Tetragonal BeMgCd2Se4 from first principles

BeMgCd2Se4 was built from BeCd3Te4 (P-43m; itself a constructed crystal) by replacing 33.3% of the Cd by Mg in an ordered pattern, then replacing Te by Se.

Structure relaxed by r2SCAN in our DFT code. Also run on that structure: the hybrid HSE06 (VASP). Relaxed separately: PBEsol (our DFT code) and the machine-learned potential MACE-MPA-0.

Computing times, on virtual CPUs of a shared Intel Xeon server
Method | k-points | One run
r2SCAN (our DFT code) | 5×4×4 | 1.7 min on 1 CPU
PBEsol (our DFT code) | 5×4×4 | 61 s on 1 CPU
r2SCAN+D3(BJ) (VASP) | 5×4×4 | not given
r2SCAN-L (VASP) | 5×4×4 | not given
HSE06 (VASP) | 3×3×3 | not given
DD-RSH-CAM (VASP) | 3×3×3 | not given
MACE-MPA-0 | n/a | under 1 s on 1 CPU
One run is the wall time to compute the 8-atom cell from scratch, at fixed geometry with those k-points, plus any analysis of its bands, orbitals and charges, which differs between methods. One run of DD-RSH-CAM (VASP) leaves out the run for its permittivity.

Band gap (eV): r2SCAN gives 2.04, HSE06 gives 2.48, PBEsol gives 1.47
Formation energy (eV/atom): r2SCAN gives −0.940, PBEsol gives −0.751, MACE-MPA-0 gives −0.784
Volume per atom (Å³): r2SCAN gives 24.87, PBEsol gives 24.37, MACE-MPA-0 gives 25.63
Mean static permittivity: r2SCAN gives 8.9, PBEsol gives 9.5
Bulk modulus (GPa): PBEsol gives 56, MACE-MPA-0 gives 49
Harmonic-mean electron mass (m_e): r2SCAN gives 0.167, PBEsol gives 0.136
Harmonic-mean hole mass (m_e): r2SCAN gives 0.42, PBEsol gives 0.34

In r2SCAN the gap is direct; the valence edge is mainly Se p; the conduction edge is mainly Cd s and Se s.

At 0 K, r2SCAN finds no imaginary vibration at the zone centre.

The crystal is tetragonal (P-42m). Its primitive cell in POSCAR format:
BeMgCd2Se4
1.0
0 0 5.8329
-5.8402 0 0
0 -5.8402 0
Be Mg Cd Se
1 1 2 4
Direct
0 0 0
0 0.5 0.5
0.5 0 0.5
0.5 0.5 0
0.2183 0.2294 0.2294
0.2183 0.7706 0.7706
0.7817 0.7706 0.2294
0.7817 0.2294 0.7706

Mg has 4 Se at 2.57 Å; Be has 4 Se at 2.28 Å; Cd has 4 Se at 2.64 Å.